Relaxed point defects in Al2SbAs (Pmn21)

Each is one defect in a periodic cell, named by the atoms that it adds and removes. Nearby atoms may have rearranged, and its site needn't be the most stable one. Unless it was free, the lattice is the bulk crystal's, which may come from another functional.

One As vacancy (Al24As11Sb12, charge +3), relaxed in r2SCAN+rVV10:
47
Lattice="0 8.3748 -5.8934 0 8.3748 5.8934 12.5323 0 0" pbc="T T T"
As 4.179 7.432 -4.316
As 8.35 7.426 -4.317
As 12.531 7.385 -4.299
Al 10.437 7.446 -2.996
Al 2.093 7.454 -2.995
Al 6.264 7.452 -2.958
Al 2.153 11.366 -2.777
Al 10.384 11.352 -2.779
Al 6.268 11.388 -2.675
Sb 2.18 5.333 -1.405
Sb 6.264 5.315 -1.396
Sb 10.351 5.318 -1.414
As 2.137 9.319 -1.387
As 6.268 9.325 -1.368
As 10.401 9.307 -1.382
Sb 2.063 13.609 -1.366
Sb 10.464 13.593 -1.361
Sb 6.264 13.698 -1.393
Al 0.004 9.757 -0.344
Al 12.529 4.89 -0.137
Al 0.004 0.85 0.002
Al 4.219 0.946 0.021
Al 8.317 0.94 0.019
Al 4.211 9.361 0.002
Al 8.323 9.352 0.004
Al 4.223 5.345 0.244
Al 8.309 5.337 0.24
Al 4.199 13.771 0.223
Al 8.327 13.763 0.226
Al -0.001 13.742 0.251
As 4.232 7.431 1.526
As 8.301 7.421 1.527
Sb 4.22 11.48 1.55
Sb 8.306 11.471 1.55
Sb 0.004 2.976 1.606
Sb 4.234 3.079 1.57
Sb 8.303 3.073 1.569
Sb -0.001 11.451 1.634
Al 6.266 7.461 2.94
Al 2.161 11.392 3.134
Al 10.367 11.377 3.129
Al 6.263 11.393 3.193
Al 2.591 7.436 3.274
Al 9.939 7.421 3.279
As 6.268 9.337 4.518
As 2.098 9.396 4.565
As 10.44 9.384 4.562

One As vacancy (Al24As11Sb12, charge -4, atomic moments summing to 0.3 μB), relaxed in r2SCAN+rVV10:
47
Lattice="0 8.3748 -5.8934 0 8.3748 5.8934 12.5323 0 0" pbc="T T T"
As 4.152 7.405 -4.325
As 8.375 7.41 -4.329
As 12.529 7.43 -4.323
Al 6.266 7.432 -2.976
Al 2.064 7.445 -2.881
Al 10.462 7.446 -2.883
Al 6.27 11.378 -2.779
Al 2.018 11.342 -2.671
Al 10.523 11.343 -2.671
Sb 2.044 13.764 -1.497
Sb 10.484 13.764 -1.495
Sb 6.266 5.273 -1.387
As 6.267 9.337 -1.385
Sb 6.262 13.671 -1.388
Sb 1.944 5.315 -1.272
Sb 10.588 5.315 -1.273
As 1.995 9.305 -1.266
As 10.536 9.305 -1.267
Al 4.113 0.925 -0.05
Al 8.424 0.929 -0.053
Al 0.002 0.971 -0.011
Al 4.141 9.259 -0.028
Al 8.393 9.266 -0.029
Al 4.131 5.393 0.19
Al 8.401 5.399 0.192
Al 4.103 13.738 0.158
Al 8.423 13.738 0.158
Al 12.529 13.729 0.203
Al 0.007 8.76 0.638
Al 12.528 5.908 0.748
Sb 0.006 3.163 1.515
Sb 12.529 11.401 1.512
Sb 4.131 3.069 1.566
Sb 8.409 3.072 1.567
As 4.122 7.405 1.6
As 8.409 7.417 1.601
Sb 4.126 11.447 1.558
Sb 8.403 11.449 1.562
Al 1.615 7.484 2.491
Al 10.918 7.487 2.489
Al 6.267 7.437 2.87
Al 6.264 11.371 3.109
Al 2.019 11.411 3.214
Al 10.511 11.411 3.214
As 2.051 9.251 4.433
As 10.486 9.253 4.432
As 6.268 9.323 4.512

Al in place of one Sb atom (Al49As24Sb23, charge -2), relaxed in r2SCAN+rVV10:
96
Lattice="0 8.3748 -11.7869 0 -8.3748 -11.7869 -12.5323 8.3748 0" pbc="T T T"
As 0 -0.938 -22.008
Sb -4.161 3.071 -21.972
Al -10.465 7.461 -20.623
Al -1.939 2.966 -20.491
Al -6.27 2.998 -20.429
Sb -10.448 5.298 -19.055
Sb -6.274 5.283 -19.058
As -2.11 0.961 -19.027
As -10.423 9.335 -19.027
Al -4.182 0.916 -17.681
Al -0.001 0.917 -17.699
Al -8.352 9.29 -17.68
Al -8.357 5.365 -17.454
Al -4.168 5.37 -17.473
Al -0.002 -3.013 -17.448
Sb -0.001 -5.305 -16.099
As -4.192 -0.963 -16.088
As 0 -0.958 -16.094
Sb -8.361 3.073 -16.1
Sb -4.187 3.074 -16.114
Sb -0.001 3.073 -16.117
As -8.341 7.41 -16.089
As -4.192 7.404 -16.096
Al -2.096 -0.959 -14.73
Al -6.268 -0.94 -14.717
Al -10.437 7.415 -14.73
Al -6.265 7.435 -14.717
Al -2.1 7.45 -14.737
Al -10.446 3.003 -14.48
Al -6.265 3 -14.505
Al -2.09 3 -14.517
Al -10.445 11.375 -14.515
As -10.447 0.937 -13.153
As -2.084 0.949 -13.157
Sb -2.079 5.294 -13.167
As -10.45 9.323 -13.157
Sb -10.453 13.669 -13.166
Sb -6.263 -3.087 -13.145
Sb -2.054 -3.073 -13.144
As -6.262 0.953 -13.137
Sb -10.478 5.302 -13.143
Sb -6.269 5.289 -13.146
As -6.272 9.328 -13.137
Al -8.369 0.948 -11.783
Al -4.167 0.92 -11.781
Al -0.001 0.919 -11.775
Al -8.367 9.295 -11.781
Al -4.164 9.323 -11.783
Al -0.001 -7.306 -11.718
Al -4.154 -3.033 -11.561
Al -8.378 5.34 -11.561
Al -4.167 5.368 -11.563
Al -8.365 13.741 -11.562
Al 0 5.387 -11.543
Al -0.001 -3.119 -11.439
Al 0 -5.304 -10.235
As -8.361 -0.958 -10.201
As -4.171 -0.972 -10.199
As 0 -0.956 -10.212
Sb -8.372 3.07 -10.184
Sb -4.152 3.071 -10.214
Sb -0.001 3.078 -10.226
As -8.362 7.402 -10.199
As -4.172 7.417 -10.201
Sb -8.381 11.446 -10.212
Al -2.071 -0.956 -8.828
Al -6.267 -0.938 -8.84
Al -10.463 7.418 -8.827
Al -6.267 7.436 -8.84
Al -2.067 7.464 -8.837
Al -10.594 2.964 -8.703
Al -6.262 2.999 -8.643
Al -2.073 2.999 -8.608
Al -10.461 11.373 -8.608
Sb -2.098 -3.118 -7.284
As -6.258 0.96 -7.26
Sb -10.435 5.255 -7.284
Sb -6.259 5.283 -7.27
Sb -2.086 5.3 -7.272
As -6.276 9.333 -7.26
As -2.089 0.948 -7.249
As -10.445 9.322 -7.25
Al -4.178 0.925 -5.885
Al -0.001 0.923 -5.879
Al -8.356 9.299 -5.885
Al 0 -3.006 -5.702
Al -8.365 5.368 -5.685
Al -4.175 5.367 -5.669
As 0 -0.976 -4.307
Sb -8.349 3.073 -4.324
Sb -4.171 3.076 -4.315
As -8.34 7.403 -4.309
Al -10.433 7.45 -2.95
Al -6.268 2.999 -2.72
Al -2.089 3.002 -2.693
As -2.087 0.936 -1.366
